Relaxed structures from a DFT study of Zr(cyclo[CCHCHCHCH])(CH3)2Cp adsorbed on Si-terminated ZrSi2(021) (axes c < a < b)

They can include metastable forms and reference structures, such as a clean host or a free molecule. Learned potentials proposed many of the starting structures, and made any amorphous part.

A slab (C12H15Si60Zr31), relaxed in rev-vdW-DF2 with the first 50 atoms held:
118
Lattice="12.395 0 0 -1.3933 12.3164 0 0 0 27.5" pbc="T T F"
Si 7.082 2.377 6
Si 4.324 4.841 6
Si 1.566 7.304 6
Si 11.204 9.767 6
Si 8.446 12.23 6
Si 2.045 2.289 6.352
Si 11.682 4.753 6.352
Si 8.925 7.216 6.352
Si 6.167 9.679 6.352
Si 3.409 12.143 6.352
Zr 0.223 0.25 7.045
Zr 9.861 2.713 7.045
Zr 7.103 5.177 7.045
Zr 4.345 7.64 7.045
Zr 1.588 10.103 7.045
Zr 7.454 0.019 7.301
Zr 4.696 2.482 7.301
Zr 1.939 4.946 7.301
Zr -0.819 7.409 7.301
Zr 8.818 9.872 7.301
Si 2.875 0.443 7.993
Si 0.117 2.906 7.993
Si 9.754 5.369 7.993
Si 6.997 7.833 7.993
Si 4.239 10.296 7.993
Si 10.233 0.355 8.345
Si 7.476 2.818 8.345
Si 4.718 5.282 8.345
Si 1.96 7.745 8.345
Si -0.797 10.208 8.345
Si 5.992 1.158 9.291
Si 3.235 3.621 9.291
Si 0.477 6.085 9.291
Si 10.114 8.548 9.291
Si 7.357 11.011 9.291
Si 0.956 1.07 9.642
Si 10.593 3.533 9.642
Si 7.835 5.997 9.642
Si 5.078 8.46 9.642
Si 2.32 10.923 9.642
Zr 8.771 1.494 10.335
Zr 6.014 3.957 10.335
Zr 3.256 6.421 10.335
Zr 0.499 8.884 10.335
Zr 10.136 11.347 10.335
Zr 3.607 1.263 10.591
Zr 0.849 3.726 10.591
Zr 10.487 6.189 10.591
Zr 7.729 8.653 10.591
Zr 4.971 11.116 10.591
Si 11.445 1.703 11.245
Si 8.682 4.174 11.266
Si 5.913 6.625 11.269
Si 3.156 9.084 11.275
Si 0.409 11.545 11.267
Si 6.368 1.582 11.631
Si 3.638 4.085 11.649
Si 7.74 11.431 11.633
Si 0.891 6.551 11.659
Si 10.528 8.993 11.654
Si 2.173 2.435 12.58
Si 11.817 4.909 12.577
Si 9.057 7.35 12.59
Si 6.285 9.799 12.592
Si 3.514 12.274 12.594
Si 9.494 2.298 13.038
Si 6.688 4.769 13.008
Si 3.956 7.203 13.013
Si 1.19 9.666 13.024
Si 10.858 12.11 13.024
Zr 7.601 0.178 13.622
Zr 4.834 2.675 13.608
Zr 2.125 5.144 13.636
Zr 8.995 10.034 13.623
Zr -0.642 7.601 13.654
Zr -0.214 2.531 13.784
Zr 9.419 4.991 13.85
Zr 2.508 0.049 13.863
Zr 6.646 7.43 13.864
Zr 3.884 9.901 13.868
Si 10.3 0.419 14.394
Si 7.528 2.868 14.39
Si 4.852 5.458 14.546
Si 2.114 7.916 14.538
Si -0.65 10.364 14.56
Si 5.094 0.179 14.927
Si 2.338 2.623 14.918
Si -0.365 5.083 14.899
Si 9.218 7.555 14.927
Si 6.479 10.005 14.924
C 7.832 3.538 16.119
C 10.775 1.023 16.169
H 10.488 2.087 16.319
H 9.999 4.208 16.279
H 11.85 0.978 16.426
C 9.01 4.089 16.738
H 10.299 0.338 16.904
H 5.818 3.144 17.013
C 6.837 3.5 17.15
H 5.52 11.561 17.069
Zr 8.604 1.89 17.776
C 5.877 12.062 17.965
C 8.725 4.402 18.094
H 7.861 11.084 18.32
H 5.602 1.147 18.439
C 7.388 4.027 18.35
H 11.166 3.04 18.465
C 7.116 11.819 18.623
C 6.586 0.753 18.684
H 9.422 4.835 18.805
C 10.526 2.313 18.992
H 11.108 1.385 19.117
H 6.866 4.137 19.298
C 8.574 0.338 19.766
C 7.397 1.129 19.797
H 10.331 2.716 19.999
H 9.386 0.377 20.485
H 7.143 1.861 20.56

A slab (C12H15Si60Zr31), relaxed in rev-vdW-DF2 with the first 50 atoms held:
118
Lattice="12.395 0 0 -1.3933 12.3164 0 0 0 27.5" pbc="T T F"
Si 7.082 2.377 6
Si 4.324 4.841 6
Si 1.566 7.304 6
Si 11.204 9.767 6
Si 8.446 12.23 6
Si 2.045 2.289 6.352
Si 11.682 4.753 6.352
Si 8.925 7.216 6.352
Si 6.167 9.679 6.352
Si 3.409 12.143 6.352
Zr 0.223 0.25 7.045
Zr 9.861 2.713 7.045
Zr 7.103 5.177 7.045
Zr 4.345 7.64 7.045
Zr 1.588 10.103 7.045
Zr 7.454 0.019 7.301
Zr 4.696 2.482 7.301
Zr 1.939 4.946 7.301
Zr -0.819 7.409 7.301
Zr 8.818 9.872 7.301
Si 2.875 0.443 7.993
Si 0.117 2.906 7.993
Si 9.754 5.369 7.993
Si 6.997 7.833 7.993
Si 4.239 10.296 7.993
Si 10.233 0.355 8.345
Si 7.476 2.818 8.345
Si 4.718 5.282 8.345
Si 1.96 7.745 8.345
Si -0.797 10.208 8.345
Si 5.992 1.158 9.291
Si 3.235 3.621 9.291
Si 0.477 6.085 9.291
Si 10.114 8.548 9.291
Si 7.357 11.011 9.291
Si 0.956 1.07 9.642
Si 10.593 3.533 9.642
Si 7.835 5.997 9.642
Si 5.078 8.46 9.642
Si 2.32 10.923 9.642
Zr 8.771 1.494 10.335
Zr 6.014 3.957 10.335
Zr 3.256 6.421 10.335
Zr 0.499 8.884 10.335
Zr 10.136 11.347 10.335
Zr 3.607 1.263 10.591
Zr 0.849 3.726 10.591
Zr 10.487 6.189 10.591
Zr 7.729 8.653 10.591
Zr 4.971 11.116 10.591
Si 11.441 1.704 11.245
Si 8.678 4.175 11.259
Si 5.911 6.628 11.268
Si 3.154 9.083 11.274
Si 0.404 11.547 11.27
Si 6.369 1.582 11.632
Si 7.742 11.435 11.638
Si 3.636 4.083 11.653
Si 0.894 6.551 11.662
Si 10.528 8.998 11.655
Si 2.168 2.434 12.587
Si 11.822 4.908 12.578
Si 9.057 7.362 12.585
Si 6.285 9.798 12.584
Si 3.518 12.273 12.595
Si 9.492 2.304 13.014
Si 6.687 4.764 13.029
Si 3.954 7.196 13.019
Si 1.188 9.665 13.026
Si 10.863 12.114 12.999
Zr 7.608 0.181 13.631
Zr 4.838 2.671 13.612
Zr 2.115 5.138 13.649
Zr 8.999 10.046 13.634
Zr -0.641 7.604 13.651
Zr -0.228 2.52 13.81
Zr 9.423 5.001 13.805
Zr 2.515 0.049 13.86
Zr 6.647 7.423 13.864
Zr 3.881 9.898 13.865
Si 10.291 0.448 14.424
Si 7.536 2.882 14.4
Si 2.111 7.915 14.541
Si 4.85 5.454 14.559
Si -0.656 10.38 14.561
Si 5.106 0.17 14.93
Si 2.354 2.62 14.925
Si -0.399 5.086 14.906
Si 9.222 7.552 14.922
Si 6.464 9.987 14.911
C 11.084 1.307 15.981
H 12.186 1.555 15.954
H 10.628 2.296 16.231
C 7.789 3.293 16.221
H 9.742 4.442 16.393
H 11.098 0.606 16.839
C 8.844 4.026 16.864
H 5.981 2.323 17.119
H 8.124 10.875 17.204
H 5.539 11.638 17.216
C 6.892 2.902 17.267
Zr 8.985 1.678 17.697
C 7.646 11.486 17.97
C 6.279 11.886 17.974
C 8.576 4.113 18.255
H 11.281 3.325 18.373
C 7.375 3.412 18.505
H 11.616 1.669 18.927
C 10.836 2.445 18.867
H 9.193 4.617 18.992
C 7.45 0.336 19.145
C 8.262 12.014 19.13
H 6.5 0.77 19.445
H 9.302 11.887 19.416
H 6.897 3.298 19.476
C 8.679 0.439 19.85
H 10.591 2.737 19.901
H 8.843 0.972 20.783

A slab (C12H15Si60Zr31), relaxed in rev-vdW-DF2 with the first 50 atoms held:
118
Lattice="12.395 0 0 -1.3933 12.3164 0 0 0 27.5" pbc="T T F"
Si 7.082 2.377 6
Si 4.324 4.841 6
Si 1.566 7.304 6
Si 11.204 9.767 6
Si 8.446 12.23 6
Si 2.045 2.289 6.352
Si 11.682 4.753 6.352
Si 8.925 7.216 6.352
Si 6.167 9.679 6.352
Si 3.409 12.143 6.352
Zr 0.223 0.25 7.045
Zr 9.861 2.713 7.045
Zr 7.103 5.177 7.045
Zr 4.345 7.64 7.045
Zr 1.588 10.103 7.045
Zr 7.454 0.019 7.301
Zr 4.696 2.482 7.301
Zr 1.939 4.946 7.301
Zr -0.819 7.409 7.301
Zr 8.818 9.872 7.301
Si 2.875 0.443 7.993
Si 0.117 2.906 7.993
Si 9.754 5.369 7.993
Si 6.997 7.833 7.993
Si 4.239 10.296 7.993
Si 10.233 0.355 8.345
Si 7.476 2.818 8.345
Si 4.718 5.282 8.345
Si 1.96 7.745 8.345
Si -0.797 10.208 8.345
Si 5.992 1.158 9.291
Si 3.235 3.621 9.291
Si 0.477 6.085 9.291
Si 10.114 8.548 9.291
Si 7.357 11.011 9.291
Si 0.956 1.07 9.642
Si 10.593 3.533 9.642
Si 7.835 5.997 9.642
Si 5.078 8.46 9.642
Si 2.32 10.923 9.642
Zr 8.771 1.494 10.335
Zr 6.014 3.957 10.335
Zr 3.256 6.421 10.335
Zr 0.499 8.884 10.335
Zr 10.136 11.347 10.335
Zr 3.607 1.263 10.591
Zr 0.849 3.726 10.591
Zr 10.487 6.189 10.591
Zr 7.729 8.653 10.591
Zr 4.971 11.116 10.591
Si 5.915 6.641 11.24
Si 11.437 1.695 11.27
Si 8.692 4.165 11.258
Si 3.153 9.096 11.266
Si 0.398 11.547 11.275
Si 6.378 1.573 11.627
Si 3.606 4.05 11.629
Si 0.875 6.545 11.655
Si 10.536 9.017 11.664
Si 7.772 11.466 11.654
Si 2.147 2.421 12.595
Si 11.806 4.898 12.586
Si 9.072 7.375 12.578
Si 6.298 9.827 12.58
Si 3.527 12.257 12.592
Si 9.486 2.258 13.044
Si 6.736 4.751 13.024
Si 3.929 7.231 13.042
Si 1.198 9.657 13.025
Si 10.828 12.133 13.021
Zr 7.623 0.179 13.625
Zr 4.832 2.629 13.581
Zr 2.084 5.135 13.628
Zr 8.996 10.078 13.645
Zr -0.644 7.606 13.658
Zr 9.419 4.998 13.809
Zr 6.664 7.46 13.762
Zr 2.517 0.043 13.865
Zr -0.246 2.513 13.866
Zr 3.888 9.886 13.865
Si 7.506 2.895 14.404
Si 4.793 5.344 14.359
Si -0.648 10.377 14.536
Si 10.386 0.509 14.56
Si 2.092 7.91 14.566
Si 5.101 0.156 14.928
Si 2.351 2.627 14.933
Si -0.41 5.082 14.921
Si 9.203 7.581 14.908
Si 6.467 9.994 14.92
C 7.998 3.251 16.207
C 5.296 5.607 16.223
H 9.024 5.295 16.264
H 6.413 5.745 16.284
C 8.806 4.323 16.735
H 4.928 4.683 16.736
H 4.802 6.479 16.67
H 7.386 1.329 17.175
C 7.917 2.276 17.251
H 5.054 2.187 17.378
C 9.209 3.996 18.053
Zr 6.748 4.367 18.09
C 5.199 2.713 18.34
C 8.636 2.736 18.38
H 6.146 7.49 18.498
H 4.222 3.111 18.661
H 9.845 4.604 18.693
H 5.504 1.95 19.077
C 6.287 6.623 19.14
H 8.749 2.205 19.324
H 4.208 5.816 19.381
H 8.495 6.623 19.457
C 5.27 5.746 19.609
C 7.528 6.163 19.64
C 5.881 4.753 20.416
C 7.278 5 20.428
H 5.372 3.933 20.914
H 8.026 4.419 20.963

A slab (C12H15Si60Zr31), relaxed in rev-vdW-DF2 with the first 50 atoms held:
118
Lattice="12.395 0 0 -1.3933 12.3164 0 0 0 27.5" pbc="T T F"
Si 7.082 2.377 6
Si 4.324 4.841 6
Si 1.566 7.304 6
Si 11.204 9.767 6
Si 8.446 12.23 6
Si 2.045 2.289 6.352
Si 11.682 4.753 6.352
Si 8.925 7.216 6.352
Si 6.167 9.679 6.352
Si 3.409 12.143 6.352
Zr 0.223 0.25 7.045
Zr 9.861 2.713 7.045
Zr 7.103 5.177 7.045
Zr 4.345 7.64 7.045
Zr 1.588 10.103 7.045
Zr 7.454 0.019 7.301
Zr 4.696 2.482 7.301
Zr 1.939 4.946 7.301
Zr -0.819 7.409 7.301
Zr 8.818 9.872 7.301
Si 2.875 0.443 7.993
Si 0.117 2.906 7.993
Si 9.754 5.369 7.993
Si 6.997 7.833 7.993
Si 4.239 10.296 7.993
Si 10.233 0.355 8.345
Si 7.476 2.818 8.345
Si 4.718 5.282 8.345
Si 1.96 7.745 8.345
Si -0.797 10.208 8.345
Si 5.992 1.158 9.291
Si 3.235 3.621 9.291
Si 0.477 6.085 9.291
Si 10.114 8.548 9.291
Si 7.357 11.011 9.291
Si 0.956 1.07 9.642
Si 10.593 3.533 9.642
Si 7.835 5.997 9.642
Si 5.078 8.46 9.642
Si 2.32 10.923 9.642
Zr 8.771 1.494 10.335
Zr 6.014 3.957 10.335
Zr 3.256 6.421 10.335
Zr 0.499 8.884 10.335
Zr 10.136 11.347 10.335
Zr 3.607 1.263 10.591
Zr 0.849 3.726 10.591
Zr 10.487 6.189 10.591
Zr 7.729 8.653 10.591
Zr 4.971 11.116 10.591
Si 11.446 1.701 11.247
Si 8.683 4.173 11.27
Si 5.914 6.625 11.269
Si 3.156 9.084 11.275
Si 0.41 11.545 11.267
Si 6.368 1.583 11.631
Si 3.639 4.085 11.647
Si 7.741 11.431 11.632
Si 0.89 6.551 11.658
Si 10.527 8.992 11.654
Si 2.175 2.435 12.578
Si 11.816 4.91 12.576
Si 9.057 7.347 12.592
Si 6.285 9.8 12.593
Si 3.513 12.274 12.592
Si 9.493 2.296 13.047
Si 6.689 4.77 13.004
Si 3.957 7.206 13.011
Si 1.19 9.666 13.023
Si 10.857 12.109 13.034
Zr 7.599 0.177 13.619
Zr 4.834 2.676 13.608
Zr 2.128 5.145 13.631
Zr 8.993 10.031 13.621
Zr -0.642 7.601 13.655
Zr -0.209 2.534 13.778
Zr 2.507 0.05 13.864
Zr 9.418 4.988 13.864
Zr 6.645 7.432 13.864
Zr 3.884 9.902 13.868
Si 10.303 0.415 14.401
Si 7.526 2.865 14.392
Si 4.852 5.46 14.541
Si 2.115 7.916 14.537
Si -0.648 10.36 14.561
Si 5.092 0.178 14.924
Si 2.336 2.625 14.916
Si -0.356 5.083 14.896
Si 9.217 7.556 14.929
Si 6.481 10.01 14.926
C 7.857 3.593 16.092
C 10.68 0.931 16.225
H 10.063 4.123 16.246
H 10.458 2.01 16.381
H 11.727 0.802 16.55
C 9.067 4.086 16.703
H 10.091 0.265 16.892
H 5.817 3.365 16.989
C 6.858 3.655 17.119
H 5.543 11.561 17.09
Zr 8.52 1.954 17.794
C 8.797 4.461 18.045
C 5.796 12.125 17.985
H 5.47 1.218 18.171
C 7.438 4.182 18.305
H 11.139 2.939 18.512
C 6.423 0.856 18.55
H 7.741 11.211 18.62
H 9.518 4.872 18.747
C 6.956 11.946 18.79
C 10.433 2.281 19.047
H 10.936 1.313 19.212
H 6.92 4.359 19.245
C 7.101 1.314 19.72
C 8.281 0.544 19.872
H 10.252 2.731 20.037
H 6.754 2.089 20.399
H 9.009 0.644 20.671
